Relaxed structures: amorphous As5Te59S36

A learned potential made each cell by melting and quenching, and DFT then relaxed it at 0 K.

A cell of the glass, with its volume free (As4S36Te59), relaxed in r2SCAN+rVV10:
99
Lattice="14.651 0 0 0 14.651 0 0 0 14.651" pbc="T T T"
S 5.239 12.158 0.089
Te 6.666 10.25 0.341
Te 0.353 1.082 0.409
Te 13.362 11.477 0.409
S 1.947 8.763 0.538
Te 7.597 1.258 0.671
S 5.17 8.553 1.101
Te 1.843 12.69 1.204
S 11.515 6.755 1.251
S 11.635 10.092 1.427
Te 7.036 5.205 1.522
S 1.807 2.885 1.836
S 12.396 8.331 2.2
Te 8.762 3.136 2.349
Te 10.203 12.902 2.437
Te 11.283 0.785 2.497
S 12.942 3.581 2.629
Te 3.393 14.498 2.605
Te 2.059 7.504 2.754
Te 7.545 13.345 2.961
Te 4.64 4.638 3.065
Te 0.436 4.268 3.175
Te 8.289 7.632 3.214
Te 3.988 9.436 3.189
Te 14.585 12.288 3.193
S 5.152 2.427 3.796
S 4.464 12.837 4.003
Te 0.162 0.334 4.404
Te 10.002 5.733 4.416
Te 9.604 9.78 4.634
Te 7.319 11.268 4.912
Te 14.629 9.292 4.99
Te 12.16 0.328 5.172
Te 5.347 6.638 5.179
Te 3.657 1.921 5.847
Te 8.212 4.079 5.759
Te 13.614 6.595 5.793
Te 2.697 12.677 5.845
Te 0.677 2.983 5.856
Te 12.453 3.917 5.891
Te 2.653 6.468 5.88
Te 7.16 0.422 5.968
Te 2.622 9.522 6.036
S 13.575 10.807 6.498
S 5.629 8.942 6.607
Te 8.744 13.159 7.212
Te 8.405 6.327 7.472
Te 13.732 0.189 7.845
Te 4.788 12.678 7.842
Te 6.181 2.007 8.142
Te 8.593 9.698 8.056
S 10.06 0.368 8.193
Te 11.378 3.562 8.465
Te 3.206 0.592 8.716
Te 12.966 9.672 8.742
S 10.455 10.999 8.705
Te 1.217 13.031 8.707
Te 4.908 8.224 8.778
As 0.196 6.318 9.103
As 2.953 4.119 9.172
S 0.607 8.557 9.151
S 1.442 2.425 9.279
Te 11.232 6.135 9.274
Te 6.563 5.789 9.428
S 3.406 11.58 9.412
Te 11.741 14.26 9.705
Te 6.636 10.036 10.16
Te 7.531 1.394 10.525
S 8.35 4.002 10.526
S 1.929 5.683 10.496
S 6.505 13.665 10.517
S 13.252 6.075 10.747
S 4.418 3.471 10.791
S 8.129 12.507 10.94
Te 13.664 2.877 11.509
S 14.411 0.508 11.608
Te 3.023 8.45 11.693
Te 12.876 9.109 11.737
Te 8.497 7.676 11.877
As 3.066 2.591 12.419
Te 10.207 9.646 12.505
S 13.04 11.389 12.46
As 4.562 11.989 12.53
S 3.074 13.781 12.739
Te 7.465 4.344 12.758
S 4.604 6.96 12.764
S 2.777 10.595 12.856
S 8.42 12.59 12.994
S 4.282 0.773 13.184
Te 10.612 13.711 13.205
Te 9.446 1.59 13.283
S 13.639 14.389 13.316
S 9.173 5.866 13.47
S 4.192 3.806 14.066
S 3.488 5.707 14.096
S 12.36 6.465 14.057
Te 13.238 3.115 14.3
Te 0.053 5.833 14.285
S 0.141 8.391 14.443

A cell of the glass, with its volume free (As6S36Te59), relaxed in r2SCAN+rVV10:
101
Lattice="14.7513 0 0 0 14.7513 0 0 0 14.7513" pbc="T T T"
Te 2.398 3.795 0.082
Te 12.337 1.664 0.188
S 13.661 10.825 0.748
Te 7.255 13.061 0.75
Te 3.819 14.583 1.146
Te 7.937 6.27 1.18
Te 4.336 9.145 1.159
Te 10.613 14.493 1.185
Te 0.823 7.235 1.323
Te 14.499 13.086 1.329
Te 11.652 4.286 1.354
S 4.115 3.985 1.758
Te 7.356 2.11 1.969
Te 14.749 1.642 2.132
Te 11.025 7.13 2.378
S 12.434 10.382 2.356
Te 2.289 12.653 2.393
S 0.147 5.217 2.632
Te 7.502 9.748 2.797
S 6.692 12.045 2.886
S 12.954 8.551 3.129
Te 3.024 7.784 3.151
Te 7.021 4.59 3.301
Te 9.547 1.1 3.367
S 2.277 1.495 3.368
As 3.227 3.464 3.831
Te 13.127 0.699 4.185
S 1.419 4.989 4.172
Te 5.386 0.867 4.434
S 0.8 10.787 4.471
Te 9.334 12.838 4.535
Te 9.803 5.604 4.731
Te 5.833 7.457 4.652
Te 9.457 9.923 4.867
S 4.053 11.152 5.017
Te 13.274 11.942 5.111
Te 12.625 3.104 5.446
S 1.942 13.797 5.758
S 11.119 13.335 6.018
S 4.402 6.04 6.113
Te 12.184 6.577 6.065
Te 7.523 1.395 6.152
As 2.094 11.443 6.157
S 5.415 4.292 6.29
S 2.063 2.476 6.622
Te 8.04 7.678 6.659
Te 5.391 12.22 6.703
S 1.4 8.07 6.822
Te 3.851 14.716 6.821
Te 9.106 3.799 7.23
S 14.076 12.456 7.318
Te 14.123 1.78 7.553
Te 10.775 10.703 7.769
Te 14.369 7.593 8.113
S 6.385 8.947 8.067
Te 2.498 4.228 8.185
Te 6.843 5.112 8.362
Te 11.324 5.359 8.538
Te 8.684 14.156 8.55
As 13.278 10.752 8.613
S 11.92 1.513 8.686
Te 14.558 4.589 8.83
Te 9.839 8.335 9.275
Te 4.346 10.848 9.331
S 6.396 13.941 9.299
Te 2.449 12.928 9.449
As 7.745 10.057 9.498
S 0.57 0.518 9.724
Te 5.68 1.518 9.8
S 2.587 7.262 9.904
S 9.602 12.727 10.276
S 13.261 12.081 10.423
S 9.841 4.395 10.758
Te 12.5 0.686 10.906
Te 8.248 6.182 10.858
S 1.472 1.715 11.094
Te 4.299 4.077 11.15
Te 0.593 7.784 11.206
Te 4.453 6.96 11.391
As 11.588 10.969 11.49
S 7.048 9.266 11.6
S 3.327 13.751 11.57
S 10.285 1.056 11.851
Te 12.893 4.454 12.036
Te 4.009 10.035 12.076
Te 1.284 10.304 12.272
As 9.482 13.74 12.306
Te 5.897 1.076 12.585
S 12.946 9.532 12.599
S 8.413 10.315 12.715
Te 6.408 3.764 12.996
S 1.943 13.366 12.966
Te 11.515 7.462 13.066
S 11.289 12.559 13.143
Te 0.57 0.893 13.179
Te 10.457 4.56 13.539
S 14.381 3.553 13.621
S 2.118 6.141 14.32
Te 9.536 8.923 14.385
S 5.081 12.944 14.509
Te 5.558 6.933 14.704

A cell of the glass, with its volume free (As4S36Te59), relaxed in r2SCAN+rVV10:
99
Lattice="14.7175 0 0 0 14.7175 0 0 0 14.7175" pbc="T T T"
S 1.189 1.465 0.097
S 3.97 7.155 0.103
Te 13.52 1.09 0.322
Te 3.963 10.841 0.773
As 1.574 3.57 0.896
Te 13.827 6.22 0.885
S 5.807 6.693 0.904
Te 2.801 13.301 0.927
Te 10.052 4.311 1.073
Te 8.029 10.061 1.271
S 10.779 0.196 1.402
Te 4.879 3.571 1.974
S 12.425 4.746 2.046
Te 11.259 12.616 2.208
Te 11.618 8.941 2.329
Te 6.172 8.55 2.633
S 8.621 5.106 2.709
Te 4.932 14.301 2.662
S 8.029 1.32 2.894
S 1.946 9.739 2.926
S 3.824 1.697 3.067
Te 10.888 1.588 3.427
S 1.775 6.233 3.401
Te 0.182 14.162 3.442
Te 13.746 1.937 3.527
S 3.723 6.389 3.821
Te 9.095 12.358 3.854
Te 7.271 3.044 4.271
Te 0.504 8.203 4.28
Te 9.827 8.385 4.275
Te 13.248 10.763 4.339
S 2.452 11.125 4.333
Te 6.425 10.591 5.035
S 4.245 5.159 5.429
Te 10.806 5.835 5.458
Te 6.319 14.048 5.536
Te 3.896 9.996 5.92
Te 14.18 13.074 5.886
S 5.878 1.67 5.967
Te 13.475 6.049 6.001
S 11.161 3.178 6.053
Te 10.562 13.265 6.233
S 7.274 6.128 6.355
Te 11.836 9.573 6.449
S 5.316 6.533 6.534
Te 8.992 2.356 6.662
S 1.122 3.621 6.919
Te 3.946 13.106 7.172
Te 1.293 1.247 7.322
S 1.896 6.69 7.657
Te 8.272 13.214 7.757
S 11.98 0.069 8.133
S 8.214 8.946 8.316
As 2.522 4.696 8.416
Te 13.057 11.218 8.396
Te 0.712 9.816 8.451
Te 14.175 7.05 8.605
S 1.796 12.285 8.681
Te 3.893 0.683 8.781
Te 7.992 5.627 8.923
As 6.111 8.818 8.943
S 11.604 7.543 9.021
Te 11.326 4.033 9.132
Te 10.357 1.366 9.227
Te 6.974 2.907 9.528
S 5.955 6.609 9.681
Te 14.503 1.216 9.757
Te 9.241 10.718 9.842
Te 3.615 11.66 10.18
Te 6.387 14.557 10.288
S 1.328 4.768 10.355
As 12.104 8.866 10.792
S 10.55 12.809 11.05
Te 1.767 2.546 11.168
S 10.781 4.247 11.494
Te 6.295 9.798 11.468
Te 5.303 3.539 11.592
S 9.99 9.141 11.593
Te 13.474 12.811 11.778
S 4.1 8.693 11.853
S 2.309 11.261 12.173
Te 8.058 6.37 12.331
S 12.93 7.318 12.299
Te 12.608 1.258 12.374
Te 0.326 8.38 12.545
S 12.399 3.754 12.612
Te 4.944 14.403 12.646
S 4.166 6.886 12.798
Te 1.357 13.376 12.813
Te 8.951 1.208 12.974
Te 9.604 13.13 13.202
Te 7.22 3.921 13.533
Te 12.659 11.238 13.942
S 0.363 4.753 14.12
Te 9.951 6.8 14.322
Te 6.365 11.598 14.277
S 14.587 9.882 14.411
Te 6.765 0.786 14.586
S 3.616 3.519 14.611

A cell of the glass, with its volume free (As6S36Te59), relaxed in r2SCAN+rVV10:
101
Lattice="14.6609 0 0 0 14.6609 0 0 0 14.6609" pbc="T T T"
Te 10.842 8.294 0.094
S 2.363 9.318 0.112
Te 1.391 5.04 0.261
Te 4.997 8.037 0.328
S 4.125 0.021 0.554
S 7.126 6.68 0.57
S 8.149 11.051 0.569
Te 11.939 0.58 0.75
Te 11.612 12.116 0.741
Te 12.617 3.468 0.887
Te 10.03 4.508 1.11
Te 2.022 0.851 1.49
S 9.748 0.645 1.85
S 2.609 10.389 1.841
Te 2.16 7.104 1.93
Te 0.873 12.051 2.068
Te 6.474 2.839 2.17
As 7.988 9.594 2.41
Te 13.129 10.666 2.614
Te 9.503 12.882 2.748
Te 13.585 6.3 2.999
Te 10.832 6.578 3.02
S 4.508 3.57 3.306
Te 14.037 0.154 3.394
Te 13.989 3.467 3.427
S 6.249 10.67 3.358
Te 5.872 14.54 3.471
S 9.73 10.395 3.623
S 2.425 5.958 4.176
S 3.891 12.947 4.317
Te 3.449 1.455 4.378
Te 10.142 2.673 4.636
S 11.903 0.289 4.66
Te 8.09 4.521 4.69
S 11.071 13.146 4.709
Te 4.75 6.525 4.767
S 7.4 7.827 5.088
S 14.393 9.03 5.318
As 6.51 9.831 5.483
Te 1.63 3.495 5.643
Te 0.962 14.193 5.784
Te 7.106 0.109 5.918
Te 3.97 8.987 5.906
S 0.479 10.796 5.92
S 4.449 12.133 6.05
Te 9.785 7.127 6.244
S 12.508 4.77 6.437
Te 1.007 7.282 6.596
Te 8.813 11.481 6.621
S 11.136 3.257 6.782
Te 5.714 2.334 6.902
S 7.428 4.056 6.958
Te 0.482 1.681 7.435
S 11.979 6.482 7.416
S 12.901 13.269 7.439
S 12.378 10.024 7.989
As 14.149 11.327 8.007
Te 2.852 12.822 8.126
S 4.41 14.654 8.306
Te 10.929 12.393 8.505
Te 3.461 4.63 8.584
Te 10.004 0.436 8.668
S 7.064 9.055 8.687
Te 9.282 8.277 8.849
Te 7.334 11.897 8.921
Te 0.865 8.568 9.034
S 7.714 14.453 9.109
Te 0.818 4.658 9.647
Te 4.162 10.042 9.8
As 3.132 1.112 9.922
Te 8.441 5.248 9.911
Te 12.254 4.066 10.015
S 1.807 13.975 10.187
Te 4.805 7.252 10.325
Te 13.093 8.527 10.443
S 4.804 4.145 10.483
Te 13.109 1.562 10.753
Te 7.649 2.923 11.212
Te 9.232 10.653 11.521
Te 2.128 10.776 11.467
S 12.517 12.719 11.632
S 4.564 0.725 11.722
Te 0.903 2.675 11.741
As 4.765 13.121 11.664
Te 2.597 7.008 11.902
Te 7.815 7.061 11.893
S 13.803 7.152 12.434
S 10.939 9.301 12.434
Te 10.25 13.157 12.353
Te 11.359 4.961 12.49
Te 9.872 2.672 12.926
Te 3.415 4.566 13.016
S 3.246 12.194 13.1
S 6.557 13.002 13.109
S 5.854 9.499 13.23
Te 14.014 12.198 13.537
S 7.111 5.445 13.606
Te 0.264 0.411 13.896
Te 5.371 1.932 14.389
Te 13.585 8.512 14.475
As 5.952 11.328 14.584

A cell of the glass, with its volume free (As4S36Te59), relaxed in r2SCAN+rVV10:
99
Lattice="14.6859 0 0 0 14.6859 0 0 0 14.6859" pbc="T T T"
Te 5.717 7.46 0.138
Te 8.108 11.899 0.549
Te 0.197 2.745 0.737
As 11.798 13.337 0.709
Te 0.549 12.611 0.777
Te 10.944 8.707 1
Te 7.34 3.963 1.407
Te 3.031 6.68 1.643
S 10.229 12.238 1.816
Te 10.031 3.397 1.936
Te 13.476 4.794 1.867
S 4.121 10.739 1.888
S 9.517 0.997 2.091
Te 1.532 10.13 2.128
S 10.09 6.663 2.154
Te 2.919 0.248 2.439
S 13.935 8.981 2.356
Te 13.179 0.854 2.616
Te 2.423 3.102 2.757
Te 6.605 7.882 2.811
S 7.669 10.919 3.335
Te 6.023 5.276 3.506
Te 0.947 5.808 3.602
Te 6.851 13.407 3.569
S 9.899 0.605 4.063
S 6.427 1.312 4.062
S 11.659 14.234 4.2
Te 12.775 9.761 4.325
Te 10.343 6.785 4.544
Te 14.179 12.241 4.603
Te 14.431 2.045 4.783
As 4.45 12.944 4.752
Te 1.523 14.613 4.947
Te 4.737 10.273 4.974
S 3.582 2.851 5.072
S 3.032 6.554 5.078
Te 8.902 10.637 5.393
Te 1.957 9.295 5.724
Te 8.563 4.082 5.841
Te 8.047 8.04 5.848
Te 11.149 3.095 6.014
Te 7.107 0.548 6.179
Te 14.066 7.713 6.292
S 1.039 11.452 6.331
S 2.208 3.449 6.397
S 4.91 14.029 6.668
As 2.778 5.646 7.11
S 7.06 2.799 7.324
Te 5.848 9.691 7.59
Te 11.409 13.459 7.619
S 12.104 4.576 7.843
S 0.729 6.112 7.876
S 10.573 9.767 7.948
S 4.483 7.781 8.145
S 10.762 6.005 8.208
Te 13.099 9.797 8.2
Te 2.375 0.661 8.446
Te 10.113 1.05 8.51
S 0.163 2.162 8.501
S 7.362 12.43 8.679
Te 6.412 6.279 8.961
S 6.888 14.377 9.096
S 13.533 1.255 9.644
Te 9.137 4.932 9.799
Te 1.299 9.19 9.797
S 9.816 9.486 9.785
Te 12.539 12.329 9.925
Te 1.308 13.419 9.925
S 8.447 0.428 10.213
Te 2.162 4.086 10.167
Te 3.47 10.888 10.403
Te 4.115 2.063 10.535
Te 6.843 8.972 10.588
Te 6.581 11.851 11.052
Te 10.244 11.666 11.263
S 4.538 8.851 11.401
S 2.951 5.841 11.592
Te 12.34 8.397 11.639
S 9.59 6.365 11.687
Te 13.637 2.045 12.027
Te 14.502 10.062 11.991
Te 5.832 4.335 12.294
S 14.289 5.305 12.401
Te 2.854 14.64 12.441
Te 8.191 2.988 12.744
S 13.46 14.515 12.865
Te 10.881 14.211 13.063
As 1.636 5.247 13.415
Te 10.255 4.848 13.53
S 5.748 11.582 13.629
S 2.096 12.445 13.658
Te 12.88 6.759 13.826
S 8.344 13.712 13.781
Te 8.902 9.345 14.018
Te 4.208 9.903 14.289
Te 4.854 0.766 14.393
S 1.619 7.279 14.472
Te 4.364 3.464 14.586
S 13.106 11.593 14.67

A cell of the glass, with its volume free (As6S36Te59), relaxed in r2SCAN+rVV10:
101
Lattice="14.7141 0 0 0 14.7141 0 0 0 14.7141" pbc="T T T"
Te 9.175 9.984 0.016
S 2.04 3.918 0.051
As 11.272 6.151 0.137
As 14.477 7.629 0.106
Te 3.419 8.802 0.136
Te 6.117 7.937 0.282
S 6.845 13.955 0.333
Te 12.776 12.867 0.415
S 13.236 5.007 0.613
S 3.947 1.072 1.048
Te 12.575 2.763 1.17
Te 5.166 5.229 1.254
Te 8.807 13.099 1.376
Te 3.567 11.891 1.939
Te 0.277 11.006 1.957
Te 2.677 7.07 2.217
S 13.026 14.484 2.175
Te 12.197 10.175 2.495
S 11.991 7.783 2.661
Te 9.614 1.482 2.764
Te 8.642 7.135 3.024
Te 3.396 14.573 3.002
S 7.332 12.483 3.454
Te 7.03 1.965 3.589
S 1.757 3.182 3.576
Te 11.191 3.708 3.622
S 1.228 8.464 3.835
Te 6.351 6.085 4.048
Te 11.473 13.602 3.968
S 0.445 12.697 4.09
S 0.438 1.799 4.305
Te 5.228 9.102 4.342
S 8.638 11.315 4.439
S 3.542 3.006 4.585
Te 12.195 7.009 5.051
S 3.616 10.906 5.096
Te 1.208 6.475 5.164
S 13.546 12.507 5.219
Te 13.066 9.834 5.492
Te 9.485 7.881 5.729
Te 13.579 2.884 5.809
S 9.659 12.465 5.797
As 4.987 12.382 6.197
S 3.544 14.168 6.199
Te 7.34 1.982 6.318
Te 8.499 4.568 6.347
Te 6.867 9.591 6.511
Te 3.697 6.492 6.576
Te 3.248 3.772 6.918
Te 11.118 0.179 7.318
S 10.55 3.973 7.474
S 0.334 2.136 7.793
Te 13.435 6.239 7.909
Te 0.046 9.164 7.88
Te 10.894 9.059 8.247
S 0.155 11.628 8.219
Te 6.862 6.73 8.302
As 2.866 13.636 8.345
S 4.448 11.95 8.381
Te 8.976 11.218 8.545
S 13.085 14.348 8.565
As 12.738 12.1 8.878
Te 7.301 13.938 9.013
S 3.692 0.79 9.275
Te 2.184 6.953 9.315
S 0.101 3.321 9.383
S 8.337 2.373 9.685
As 10.063 3.954 9.748
Te 9.886 0.482 9.821
Te 6.225 4.496 9.928
Te 5.665 8.655 10.039
Te 2.256 4.294 10.104
S 11.578 2.467 10.326
Te 12.549 6.192 10.488
S 0.516 0.441 10.769
Te 10.242 8.144 10.871
Te 7.867 10.142 10.965
Te 2.648 9.809 11.093
S 13.078 11.781 11.101
Te 1.505 12.289 11.127
Te 0.282 8.138 11.275
Te 2.886 0.954 11.712
Te 6.786 13.631 11.698
Te 6.634 6.06 12.224
S 13.882 0.364 12.257
Te 5.903 1.587 12.346
Te 10.923 11.399 12.358
Te 13.873 2.652 13.122
S 10.598 4.782 13.111
S 0.801 6.568 13.055
Te 4.076 4.493 13.453
S 1.505 12.76 13.531
S 9.233 7.902 13.604
Te 10.561 13.937 13.602
S 12.387 7.897 13.887
Te 8.339 4.6 13.976
Te 3.867 12.617 14.037
S 0.382 9.719 14.327
S 6.847 10.401 14.385
Te 7.662 1.643 14.538
Te 1.722 1.543 14.572
